Relaxed structures from a DFT study of an N vacancy near the interface of Si3N4 on the polar faces of Al0.25Ga0.75N

They can include metastable forms and reference structures, such as a clean host or a free molecule. Learned potentials proposed many of the starting structures, and made any amorphous part.

A reaction's end (Al20Ga55H22N145Si50, charge +2), relaxed in r2SCAN:
292
Lattice="11.4786 0 0 -0.4415 11.4701 0 -0.3003 -0.2072 23.7841" pbc="T T T"
H 7.278 10.307 0.028
N 10.201 1.204 0.48
N 0.05 6.633 0.545
N 9.18 4.409 0.687
N 6.998 1.982 0.804
N 3.841 2.718 0.84
N 0.756 3.525 0.843
N 6.099 5.028 0.776
N 2.139 8.901 0.839
N 10.57 9.684 0.824
N 4.314 11.08 0.783
N 8.313 7.372 0.93
N 5.256 8.043 0.923
N 1.645 0.422 0.953
N 3.114 5.806 0.967
N 7.474 10.42 1.012
Ga 8.751 2.501 1.242
Ga 10.149 7.859 1.327
Al 9.254 10.972 1.308
Ga 6.545 0.275 1.425
Ga 3.371 0.896 1.432
Al 0.41 1.682 1.35
Ga 5.695 3.193 1.401
Ga 10.956 4.873 1.398
Ga 7.843 5.572 1.45
Ga 1.802 7.052 1.363
Al 0.851 10.19 1.401
Ga 2.584 4.096 1.454
Al 4.778 6.271 1.457
Ga 3.914 9.331 1.498
Ga 6.998 8.632 1.551
N 9.23 10.943 3.236
N 0.363 1.757 3.273
N 8.798 2.523 3.265
N 10.968 4.845 3.318
N 10.115 7.847 3.301
N 0.876 10.08 3.318
N 6.541 0.202 3.383
N 3.504 0.956 3.384
N 5.672 3.325 3.369
N 2.581 4.056 3.408
N 7.835 5.553 3.382
N 4.84 6.331 3.389
N 1.749 7.116 3.371
N 3.913 9.319 3.432
N 6.963 8.611 3.468
Ga 1.695 0.452 3.898
Ga 10.103 1.247 3.935
Ga 7.006 2.012 3.922
Al 3.053 5.829 3.908
Ga 10.561 9.665 3.901
Ga 3.909 2.756 3.977
Ga 0.81 3.519 3.957
Ga 9.206 4.292 3.957
Al 6.101 5.058 3.982
Ga -0.013 6.605 3.967
Ga 8.345 7.343 3.975
Al 5.231 8.079 4.023
Al 2.149 8.858 3.985
Ga 7.465 10.429 3.975
Ga 4.354 11.146 4.027
N 3.009 5.843 5.849
N 1.704 0.473 5.884
N 10.1 1.232 5.9
N 6.995 1.949 5.908
N 3.901 2.755 5.927
N 0.775 3.547 5.923
N 9.247 4.313 5.929
N 6.127 5.047 5.883
N -0.007 6.551 5.934
N 8.374 7.366 5.939
N 5.216 8.128 5.921
N 2.174 8.855 5.896
N 10.558 9.678 5.863
N 7.432 10.434 5.952
N 4.378 11.132 5.989
Ga 10.173 7.89 6.431
Al 6.555 0.204 6.527
Ga 3.463 0.969 6.546
Ga 0.391 1.741 6.544
Ga 8.762 2.501 6.505
Ga 5.675 3.248 6.513
Ga 2.572 4.05 6.506
Al 10.985 4.802 6.512
Ga 7.884 5.583 6.521
Ga 4.778 6.313 6.506
Al 1.74 7.097 6.475
Ga 7.007 8.618 6.528
Al 3.901 9.373 6.508
Ga 0.854 10.163 6.524
Ga 9.221 10.922 6.529
N 6.546 0.193 8.444
N 10.976 4.798 8.424
N 1.726 7.102 8.378
N 10.28 8.015 8.424
N 3.908 9.34 8.406
N 3.43 1.003 8.519
N 0.413 1.703 8.53
N 8.749 2.506 8.46
N 5.616 3.245 8.483
N 2.602 4.003 8.481
N 7.782 5.543 8.491
N 4.815 6.305 8.485
H 9.269 7.934 8.496
N 6.945 8.579 8.52
N 0.879 10.223 8.512
N 9.213 10.916 8.498
Ga 9.191 4.303 9.027
Al 6.041 4.969 9.034
Ga -0.014 6.577 9.008
Al 5.155 8.093 9.009
Ga 10.084 1.247 9.102
Ga 6.977 1.982 9.085
Al 3.884 2.746 9.094
Ga 0.838 3.513 9.124
Ga 3.007 5.803 9.079
Ga 2.148 8.868 9.101
Ga 7.438 10.401 9.087
Ga 4.308 11.14 9.058
Al 1.735 0.477 9.158
Ga 10.617 9.799 9.19
Ga 7.819 7.167 9.519
N 6.082 4.973 10.938
N -0.019 6.643 10.937
N 5.176 8.073 10.908
N 3.886 2.76 10.998
N 9.181 4.321 10.956
N 2.948 5.829 11.031
N 4.26 11.044 11.005
N 1.688 0.467 11.088
N 10.061 1.295 11.051
N 7.034 1.972 11.063
N 0.803 3.499 11.13
N 2.167 8.808 11.078
N 7.444 10.393 11.056
N 10.568 9.805 11.207
Ga 10.962 4.858 11.537
Ga 6.451 0.172 11.599
Al 8.779 2.565 11.581
Ga 7.788 5.496 11.621
Ga 4.747 6.254 11.568
Ga 6.877 8.66 11.591
Al 3.905 9.279 11.616
Ga 3.473 0.973 11.717
Al 0.345 1.709 11.656
Ga 5.64 3.185 11.653
Al 1.696 7.066 11.68
Ga 10.366 8.003 11.687
Ga 2.59 4.045 11.794
Ga 9.12 11.055 11.805
Ga 1.002 10.166 11.897
H 0.218 1.487 13.228
H 3.701 1.11 13.289
N 6.099 0.004 13.427
N 8.943 2.949 13.38
N 5.013 6.091 13.448
N 6.98 8.245 13.406
N 10.803 5.201 13.451
N 8.098 5.78 13.46
N 1.384 7.165 13.537
N 9.992 7.813 13.484
N 4.059 8.689 13.548
N 5.568 3.131 13.725
N 2.942 4.279 13.657
N 9.031 -0.004 13.806
N 1.578 9.841 13.813
H 6.54 3.378 13.945
H -0.011 4.525 13.882
Si 9.167 4.561 13.934
Si 8.395 7.421 14.004
Si 5.472 7.598 14.048
H 4.27 9.617 13.956
Si -0.198 6.819 14.141
Si 4.544 4.643 14.223
H 0.442 2.644 14.304
Si 2.383 8.35 14.327
H 9.334 10.982 14.374
Si 5.601 1.336 14.466
Si 6.962 11.194 14.497
Si 8.842 1.732 14.575
N 0.542 3.398 14.994
N 7.264 1.391 15.142
Si 2.167 3.897 15.129
Si 0.895 10.614 15.115
N 1.522 0.814 15.375
N 10.667 10.651 15.527
N 9.198 4.332 15.596
N 3.372 2.74 15.703
N 5.693 7.658 15.743
N 8.463 7.857 15.695
N 4.657 0.462 15.769
N 10.095 1.842 15.768
N 6.592 10.173 15.78
N 4.707 4.837 15.943
N -0.389 6.793 15.868
Si 10.613 3.462 16.036
N 2.808 8.044 15.997
Si -0.103 0.81 16.147
Si 3.02 1.182 16.149
H 9.03 5.112 16.219
N 1.945 5.258 16.242
Si 7.037 8.591 16.306
Si 4.371 7.927 16.749
N 1.281 10.015 16.742
Si 4.538 3.346 16.847
Si 9.8 7.587 16.759
Si 5.269 10.864 16.788
H 6.436 2.08 16.941
Si 0.5 5.749 17.019
Si 3.438 5.396 17.058
Si -0.37 10.198 17.154
N 4.243 9.572 17.377
N 11.07 4.214 17.47
Si 2.506 9.166 17.462
N 5.695 2.368 17.584
H 6.81 6.042 17.695
N 2.592 1.355 17.792
N 10.29 8.918 17.789
N -0.146 0.315 17.861
N 9.394 6.431 17.938
N 4.055 6.704 17.948
N 6.849 0.119 18.03
N 7.085 8.766 18.009
N 3.486 4.005 18.052
H 2.047 0.614 18.207
N 0.603 6.754 18.439
H 8.727 2.142 18.552
Si 7.924 5.989 18.656
Si 7.372 10.362 18.742
Si 2.67 2.733 18.802
Si 10.061 3.885 18.921
Si 5.91 1.278 19.019
N 9.649 2.206 18.978
N 8.357 4.427 19.201
Si 10.566 6.512 19.229
N 2.107 8.851 19.189
Si 10.363 0.684 19.285
N 8.978 10.673 19.36
Si 10.107 9.297 19.502
Si 6.502 8.123 19.582
Si 4.276 6.278 19.682
N 4.978 -0.066 19.812
N 1.298 3.028 19.828
Si 1.605 7.27 19.8
N 10.934 4.98 19.934
N 3.82 2.301 19.978
N 5.425 4.904 20.018
N 2.564 5.862 20.125
N 7.5 6.861 20.106
N 4.892 7.924 20.124
N 6.404 2.477 20.236
N 9.897 7.77 20.17
N 6.642 9.753 20.177
Si 7.113 4.045 20.303
N 2.142 0.322 20.366
N -0.028 9.89 20.448
Si 1.718 10.067 20.44
Si 1.129 4.655 20.476
Si 4.897 3.372 20.618
Si 3.776 0.741 20.658
Si 4.781 9.735 20.664
Si 1.128 1.597 20.916
N 10.988 0.935 21.002
H -0.389 10.701 20.969
Si 8.697 7.374 21.331
N 0.705 7.372 21.415
H 0.164 8.236 21.375
N 3.138 9.879 21.534
Si 7.263 10.095 21.779
N 8.369 0.284 22.017
N 7.351 4.324 22.041
N 0.78 4.833 22.189
N 9.551 6.032 22.222
N 8.21 8.748 22.183
H 7.561 0.834 22.335
N 4.075 0.943 22.337
N 4.511 3.65 22.274
N 5.533 10.146 22.267
Si 9.807 1.259 22.376
N 1.671 2.297 22.402
N 10.111 3.039 22.383
H 5.473 6.146 22.403
Si -0.159 6.245 22.503
Si 8.961 4.407 22.693
Si 5.768 4.755 22.803
Si 4.053 10.828 22.815
Si 3.427 2.415 22.902
Si 0.374 3.353 22.901
H 1.922 8.676 23.601
H 10.212 9.452 23.583
H 7.952 7.323 23.703
H 4.989 7.894 23.685

A reaction's end (Al20Ga55H22N145Si50, charge +2), relaxed in r2SCAN:
292
Lattice="11.4786 0 0 -0.4415 11.4701 0 -0.3003 -0.2072 23.7841" pbc="T T T"
H 7.286 10.31 0.024
N 10.195 1.199 0.478
N 0.04 6.631 0.542
N 9.174 4.408 0.684
N 6.99 1.981 0.792
N 3.832 2.715 0.836
N 0.748 3.523 0.841
N 6.089 5.027 0.77
N 2.126 8.898 0.845
N 10.562 9.68 0.825
N 4.304 11.078 0.779
N 8.304 7.37 0.925
N 5.245 8.042 0.917
N 1.636 0.416 0.952
N 3.101 5.806 0.962
N 7.47 10.42 1.011
Ga 8.742 2.498 1.239
Ga 10.139 7.857 1.331
Al 9.25 10.967 1.315
Ga 6.537 0.275 1.42
Ga 3.361 0.893 1.434
Al 0.404 1.679 1.351
Ga 5.687 3.19 1.397
Ga 10.95 4.873 1.401
Ga 7.835 5.571 1.447
Ga 1.789 7.05 1.373
Al 0.839 10.187 1.412
Ga 2.578 4.095 1.454
Al 4.766 6.269 1.453
Ga 6.987 8.631 1.546
Ga 3.903 9.329 1.495
N 9.229 10.935 3.24
N 0.358 1.755 3.271
N 8.792 2.517 3.257
N 10.964 4.848 3.319
N 10.101 7.842 3.299
N 0.859 10.075 3.329
N 6.53 0.204 3.375
N 3.493 0.954 3.385
N 5.663 3.323 3.361
N 2.576 4.054 3.407
N 7.827 5.548 3.377
N 4.828 6.329 3.382
N 1.732 7.113 3.379
N 3.899 9.319 3.426
N 6.95 8.612 3.461
Ga 1.685 0.445 3.905
Ga 10.099 1.243 3.933
Ga 6.999 2.013 3.918
Ga 9.202 4.287 3.949
Al 3.041 5.828 3.912
Ga 10.548 9.645 3.929
Ga 3.904 2.753 3.979
Ga 0.805 3.518 3.956
Al 6.09 5.056 3.974
Ga -0.035 6.612 3.991
Ga 8.334 7.342 3.974
Al 5.218 8.079 4.014
Al 2.137 8.856 3.991
Ga 7.457 10.433 3.965
Ga 4.345 11.143 4.026
N 2.997 5.845 5.849
N 1.696 0.459 5.89
N 10.101 1.228 5.893
N 6.991 1.957 5.901
N 3.899 2.75 5.929
N 0.777 3.544 5.92
N 9.252 4.305 5.916
N 6.115 5.044 5.873
N 8.336 7.36 5.928
N 5.198 8.13 5.908
N 2.166 8.853 5.9
N 10.537 9.642 5.898
N 7.425 10.45 5.933
N -0.037 6.566 5.96
N 4.371 11.13 5.986
Al 6.548 0.215 6.515
Ga 3.455 0.964 6.548
Ga 0.391 1.737 6.543
Ga 8.763 2.495 6.496
Ga 5.672 3.254 6.519
Ga 2.572 4.049 6.505
Al 10.989 4.802 6.511
Ga 7.877 5.564 6.496
Ga 4.771 6.316 6.501
Al 1.722 7.098 6.48
Ga 10.103 7.871 6.542
Ga 6.983 8.64 6.498
Al 3.893 9.37 6.512
Ga 0.837 10.147 6.536
Ga 9.217 10.919 6.525
N 6.542 0.218 8.431
N 11.005 4.792 8.418
N 1.725 7.1 8.381
N 3.922 9.332 8.411
N 3.43 1.001 8.524
N 0.427 1.698 8.526
N 8.763 2.499 8.45
N 5.639 3.283 8.49
N 2.618 4.003 8.477
N 7.835 5.566 8.472
N 4.824 6.311 8.473
N 10.079 7.905 8.534
N 6.95 8.624 8.487
N 0.849 10.191 8.525
N 9.222 10.919 8.487
Ga 9.221 4.298 8.991
Al 6.097 5.028 9.03
Ga -0.03 6.598 9.006
Al 5.201 8.083 9.001
Ga 7.442 10.436 9.05
Ga 4.314 11.138 9.047
Ga 10.102 1.238 9.092
Ga 6.986 2 9.076
Al 3.905 2.755 9.088
Ga 0.856 3.509 9.113
Ga 3.016 5.807 9.067
Ga 8.298 7.357 9.069
Ga 2.155 8.861 9.101
Al 1.729 0.456 9.158
Ga 10.565 9.71 9.172
N 9.225 4.314 10.927
N 6.132 5.005 10.939
N -0.007 6.645 10.943
N 5.222 8.072 10.903
N 10.083 1.293 11.042
N 3.916 2.769 10.996
N 2.962 5.832 11.024
N 7.464 10.395 11.036
N 4.28 11.048 10.997
N 1.712 0.461 11.099
N 7.053 1.971 11.057
N 0.829 3.491 11.121
N 2.196 8.807 11.08
N 10.573 9.783 11.208
Ga 7.038 8.563 11.347
Ga 11 4.856 11.516
Ga 7.881 5.549 11.505
Ga 4.761 6.259 11.536
Ga 6.476 0.157 11.585
Al 8.799 2.563 11.559
Ga 5.679 3.211 11.634
Ga 10.269 7.964 11.636
Al 3.944 9.277 11.591
Ga 3.504 0.977 11.695
Al 0.364 1.707 11.652
Al 1.701 7.073 11.673
Ga 2.606 4.046 11.779
Ga 9.143 11.047 11.776
Ga 0.992 10.144 11.879
H 6.837 7.067 12.915
H 0.228 1.497 13.225
H 3.826 1.149 13.291
N 6.947 8.02 13.3
N 6.102 -0.017 13.411
N 8.964 2.938 13.358
N 10.829 5.194 13.438
N 8.144 5.768 13.418
N 4.981 6.101 13.448
N 1.409 7.157 13.54
N 10.027 7.819 13.486
N 4.038 8.717 13.557
N 5.57 3.149 13.706
N 2.933 4.268 13.651
N 9.023 -0.002 13.802
N 1.557 9.842 13.814
H 0.013 4.52 13.87
Si 9.195 4.542 13.902
H 6.536 3.386 13.956
Si 8.482 7.369 14.038
H 4.251 9.651 13.951
Si -0.172 6.814 14.13
Si 5.346 7.604 14.098
Si 4.532 4.63 14.213
H 0.436 2.637 14.3
Si 2.36 8.364 14.332
Si 5.546 1.326 14.412
H 9.325 10.988 14.372
Si 6.956 11.232 14.496
Si 8.832 1.738 14.563
N 0.537 3.387 14.997
N 7.239 1.411 15.117
Si 2.161 3.889 15.123
Si 0.875 10.616 15.111
N 1.508 0.815 15.372
N 10.651 10.654 15.531
N 9.197 4.333 15.569
N 4.64 0.445 15.749
N 3.37 2.731 15.693
N 8.459 7.865 15.692
N 6.584 10.158 15.743
N 10.077 1.843 15.768
N 5.675 7.666 15.757
N 4.701 4.834 15.934
N -0.39 6.791 15.861
Si 10.605 3.46 16.03
N 2.8 8.049 16.001
Si -0.117 0.814 16.146
Si 3.009 1.175 16.143
H 9.021 5.114 16.189
N 1.939 5.252 16.238
Si 7.03 8.593 16.312
N 1.269 10.02 16.74
Si 4.534 3.34 16.838
Si 9.809 7.59 16.761
Si 4.352 7.93 16.773
Si 5.255 10.86 16.77
H 6.42 2.062 16.916
Si 0.494 5.743 17.016
Si 3.433 5.389 17.053
Si -0.38 10.206 17.156
N 4.233 9.576 17.383
N 11.057 4.213 17.464
Si 2.49 9.174 17.464
N 5.688 2.355 17.568
H 6.806 6.043 17.686
N 2.585 1.352 17.786
N 10.285 8.921 17.789
N -0.155 0.321 17.861
N 9.387 6.434 17.931
N 4.049 6.695 17.95
N 6.84 0.109 18.009
N 3.483 3.998 18.043
N 7.08 8.765 18.006
H 2.034 0.614 18.2
N 0.596 6.751 18.435
H 8.717 2.142 18.55
Si 7.918 5.988 18.65
Si 7.364 10.362 18.738
Si 2.665 2.729 18.797
Si 10.052 3.882 18.917
Si 5.902 1.274 19.006
N 9.637 2.205 18.978
N 8.35 4.427 19.193
Si 10.559 6.509 19.226
N 2.096 8.85 19.187
Si 10.354 0.686 19.287
N 8.97 10.672 19.356
Si 10.099 9.296 19.505
Si 6.494 8.122 19.584
Si 4.269 6.271 19.684
N 4.973 -0.068 19.804
N 1.292 3.026 19.823
Si 1.596 7.267 19.799
N 10.926 4.977 19.929
N 3.816 2.296 19.97
N 5.418 4.9 20.012
N 2.556 5.858 20.122
N 7.494 6.859 20.099
N 4.884 7.922 20.12
N 6.4 2.474 20.222
N 9.89 7.768 20.166
N 6.634 9.753 20.171
Si 7.108 4.042 20.298
N 2.135 0.32 20.361
N -0.037 9.89 20.449
Si 1.709 10.066 20.44
Si 1.121 4.651 20.475
Si 4.892 3.367 20.613
Si 3.77 0.737 20.652
Si 4.773 9.736 20.661
Si 1.121 1.595 20.914
N 10.981 0.933 20.999
H -0.397 10.703 20.968
Si 8.69 7.37 21.328
N 0.698 7.368 21.411
H 0.156 8.233 21.372
N 3.131 9.879 21.528
Si 7.254 10.095 21.775
N 8.361 0.283 22.013
N 7.345 4.32 22.035
N 0.771 4.829 22.185
N 9.544 6.029 22.217
N 8.201 8.746 22.174
H 7.554 0.832 22.336
N 4.068 0.941 22.33
N 4.505 3.646 22.267
N 5.524 10.145 22.26
Si 9.8 1.256 22.379
N 1.663 2.295 22.398
N 10.104 3.035 22.38
H 5.468 6.141 22.395
Si -0.166 6.242 22.505
Si 8.954 4.403 22.691
Si 5.761 4.751 22.8
Si 4.046 10.827 22.814
Si 3.42 2.412 22.899
Si 0.366 3.35 22.901
H 1.901 8.672 23.607
H 10.21 9.451 23.584
H 7.944 7.32 23.698
H 4.977 7.893 23.68

A reaction's end (Al20Ga55H22N145Si50, charge +2), relaxed in r2SCAN:
292
Lattice="11.4786 0 0 -0.4415 11.4701 0 -0.3003 -0.2072 23.7841" pbc="T T T"
H 7.267 10.318 0.025
N 10.189 1.206 0.479
N 0.034 6.634 0.547
N 9.17 4.414 0.687
N 6.985 1.993 0.795
N 3.827 2.72 0.837
N 0.742 3.527 0.844
N 6.084 5.034 0.77
N 2.111 8.902 0.844
N 10.552 9.682 0.823
N 4.297 11.085 0.774
N 8.295 7.376 0.928
N 5.235 8.047 0.917
N 1.626 0.42 0.959
N 3.09 5.811 0.969
N 7.46 10.428 1.011
Ga 8.739 2.506 1.237
Ga 10.132 7.86 1.331
Al 9.244 10.974 1.306
Ga 6.525 0.287 1.409
Ga 3.353 0.899 1.43
Al 0.395 1.685 1.353
Ga 5.679 3.2 1.397
Ga 10.945 4.878 1.405
Ga 7.829 5.576 1.446
Al 4.758 6.271 1.448
Ga 1.777 7.054 1.377
Al 0.826 10.191 1.413
Ga 2.569 4.097 1.454
Ga 6.978 8.638 1.543
Ga 3.888 9.338 1.482
N 9.224 10.944 3.234
N 0.348 1.763 3.274
N 8.783 2.527 3.262
N 10.953 4.854 3.327
N 10.087 7.846 3.303
N 0.839 10.079 3.333
N 6.511 0.22 3.363
N 3.48 0.961 3.384
N 5.652 3.335 3.365
N 2.564 4.057 3.408
N 7.818 5.557 3.379
N 4.816 6.329 3.377
N 1.717 7.116 3.386
N 3.876 9.33 3.413
N 6.933 8.624 3.464
Ga 1.672 0.451 3.904
Ga 10.09 1.251 3.932
Ga 6.987 2.026 3.914
Al 3.029 5.83 3.908
Ga 10.531 9.646 3.936
Ga 7.447 10.462 3.932
Ga 3.894 2.759 3.978
Ga 0.795 3.523 3.959
Ga 9.19 4.297 3.959
Al 6.084 5.066 3.98
Ga -0.051 6.618 4.002
Ga 8.321 7.348 3.972
Al 5.186 8.083 3.984
Al 2.12 8.863 3.989
Ga 4.331 11.15 4.018
N 2.985 5.846 5.848
N 1.681 0.459 5.891
N 10.09 1.234 5.895
N 6.979 1.974 5.898
N 3.89 2.756 5.93
N 0.765 3.548 5.924
N 9.236 4.321 5.931
N 6.116 5.06 5.884
N 8.297 7.391 5.936
N 5.147 8.134 5.872
N 2.145 8.859 5.899
N 10.513 9.634 5.913
N 7.411 10.494 5.896
N -0.06 6.573 5.978
N 4.359 11.135 5.981
Ga 6.914 8.697 6.36
Al 6.53 0.237 6.509
Ga 3.442 0.968 6.546
Ga 0.38 1.741 6.545
Ga 8.751 2.503 6.494
Ga 5.662 3.267 6.521
Ga 2.562 4.051 6.508
Al 10.977 4.802 6.522
Ga 7.873 5.595 6.532
Ga 4.759 6.32 6.496
Al 1.711 7.101 6.477
Al 3.867 9.38 6.506
Ga 0.816 10.147 6.539
Ga 9.203 10.926 6.523
Ga 10.064 7.865 6.574
H 7.713 8.203 8.302
N 6.525 0.237 8.427
N 8.757 2.476 8.45
N 11.003 4.779 8.431
N 1.741 7.097 8.377
N 6.858 8.746 8.379
N 3.919 9.331 8.406
N 3.419 0.997 8.52
N 0.42 1.693 8.528
N 5.633 3.29 8.49
N 2.615 4.002 8.48
N 7.857 5.564 8.509
N 4.835 6.309 8.47
N 0.833 10.179 8.526
N 9.215 10.907 8.489
N 10.056 7.87 8.582
Ga 9.226 4.247 9.01
Al 6.105 5.026 9.045
Ga 0.011 6.578 9.011
Al 5.184 8.074 9.002
Ga 10.102 1.225 9.101
Ga 6.972 2.01 9.083
Al 3.9 2.751 9.091
Ga 0.858 3.499 9.127
Ga 3.029 5.799 9.075
Ga 2.152 8.861 9.104
Ga 7.432 10.489 9.068
Ga 4.303 11.139 9.052
Al 1.719 0.447 9.158
Ga 10.555 9.697 9.194
Ga 8.591 7.032 9.563
N 9.211 4.306 10.949
N 6.116 4.978 10.944
N 0.015 6.623 10.948
N 5.217 8.07 10.891
N 10.077 1.283 11.049
N 3.906 2.755 10.995
N 2.978 5.824 11.027
N 7.459 10.393 11.031
N 4.276 11.04 10.997
N 1.7 0.451 11.086
N 7.05 1.971 11.061
N 0.828 3.483 11.133
N 2.189 8.797 11.077
N 10.576 9.784 11.219
Ga 10.993 4.841 11.543
Ga 6.461 0.171 11.596
Al 8.797 2.552 11.582
Ga 5.657 3.189 11.649
Ga 7.812 5.478 11.632
Ga 4.777 6.252 11.561
Ga 6.907 8.655 11.56
Al 3.929 9.27 11.603
Ga 3.484 0.965 11.71
Al 0.363 1.695 11.657
Al 1.719 7.056 11.685
Ga 10.354 7.973 11.686
Ga 2.612 4.039 11.791
Ga 9.141 11.04 11.801
Ga 1.006 10.148 11.892
H 0.23 1.477 13.229
H 3.716 1.105 13.283
N 6.111 0.001 13.422
N 8.959 2.943 13.378
N 5.03 6.089 13.444
N 7.004 8.235 13.382
N 10.822 5.19 13.456
N 8.117 5.77 13.467
N 1.405 7.155 13.541
N 10.013 7.801 13.492
N 4.078 8.685 13.536
N 5.58 3.13 13.722
N 2.955 4.279 13.655
N 9.042 -0.011 13.801
N 1.592 9.833 13.81
H 6.552 3.377 13.946
H 0.006 4.514 13.889
Si 9.186 4.553 13.938
H 4.288 9.614 13.941
Si 8.415 7.414 14.003
Si 5.491 7.597 14.036
Si -0.179 6.812 14.143
Si 4.556 4.642 14.22
H 0.456 2.633 14.309
Si 2.4 8.345 14.322
H 9.343 10.975 14.37
Si 5.611 1.334 14.462
Si 6.974 11.192 14.493
Si 8.855 1.726 14.573
N 0.555 3.389 14.998
N 7.276 1.388 15.138
Si 2.179 3.895 15.127
Si 0.907 10.605 15.111
N 1.534 0.806 15.371
N 10.679 10.644 15.523
N 9.21 4.321 15.6
N 3.383 2.737 15.7
N 5.707 7.659 15.733
N 8.474 7.856 15.693
N 4.668 0.46 15.765
N 10.108 1.834 15.766
N 6.603 10.171 15.777
N 4.716 4.837 15.941
N -0.378 6.786 15.87
Si 10.627 3.453 16.04
N 2.823 8.041 15.992
Si -0.09 0.802 16.143
Si 3.03 1.179 16.146
H 9.042 5.102 16.221
N 1.953 5.256 16.24
Si 7.048 8.589 16.304
Si 4.385 7.924 16.742
N 1.292 10.008 16.74
Si 4.546 3.346 16.845
Si 9.809 7.582 16.756
Si 5.279 10.861 16.784
H 6.444 2.079 16.939
Si 0.508 5.744 17.021
Si 3.447 5.396 17.054
Si -0.36 10.191 17.151
N 4.255 9.569 17.374
N 11.08 4.208 17.473
Si 2.518 9.161 17.459
N 5.703 2.368 17.582
H 6.816 6.039 17.691
N 2.595 1.357 17.787
N 10.297 8.913 17.787
N -0.138 0.309 17.858
N 9.399 6.427 17.936
N 4.066 6.703 17.945
N 6.854 0.118 18.027
N 3.492 4.005 18.048
N 7.09 8.764 18.007
H 2.048 0.616 18.201
N 0.608 6.75 18.442
H 8.734 2.139 18.54
Si 7.928 5.986 18.653
Si 7.375 10.361 18.74
Si 2.673 2.735 18.797
Si 10.065 3.882 18.92
Si 5.913 1.278 19.017
N 9.652 2.202 18.971
N 8.36 4.425 19.201
Si 10.569 6.51 19.229
N 2.112 8.849 19.187
Si 10.366 0.681 19.28
N 8.982 10.67 19.355
Si 10.11 9.294 19.498
Si 6.504 8.123 19.579
Si 4.279 6.278 19.68
N 4.979 -0.066 19.808
N 1.302 3.029 19.827
Si 1.608 7.27 19.801
N 10.935 4.978 19.935
N 3.822 2.301 19.971
N 5.427 4.903 20.017
N 2.568 5.862 20.126
N 7.501 6.859 20.102
N 4.894 7.925 20.123
N 6.406 2.476 20.236
N 9.898 7.769 20.169
N 6.642 9.753 20.174
Si 7.114 4.045 20.301
N 2.142 0.323 20.362
N -0.026 9.889 20.444
Si 1.719 10.068 20.434
Si 1.13 4.655 20.477
Si 4.898 3.371 20.615
Si 3.775 0.742 20.651
Si 4.781 9.736 20.66
Si 1.126 1.597 20.914
N 10.987 0.935 20.999
H -0.388 10.698 20.966
Si 8.695 7.374 21.328
N 0.705 7.371 21.417
H 0.164 8.236 21.375
N 3.137 9.88 21.529
Si 7.26 10.094 21.776
N 8.366 0.284 22.012
N 7.346 4.326 22.04
N 0.776 4.832 22.19
N 9.547 6.032 22.221
N 8.207 8.747 22.182
H 7.556 0.837 22.318
N 4.071 0.947 22.33
N 4.505 3.652 22.269
N 5.529 10.148 22.264
Si 9.802 1.26 22.372
N 1.663 2.297 22.402
N 10.104 3.039 22.381
H 5.469 6.149 22.396
Si -0.163 6.245 22.504
Si 8.955 4.409 22.693
Si 5.761 4.758 22.797
Si 4.046 10.831 22.807
Si 3.42 2.417 22.898
Si 0.366 3.353 22.901
H 1.878 8.672 23.605
H 10.2 9.447 23.583
H 7.938 7.33 23.7
H 4.97 7.896 23.679
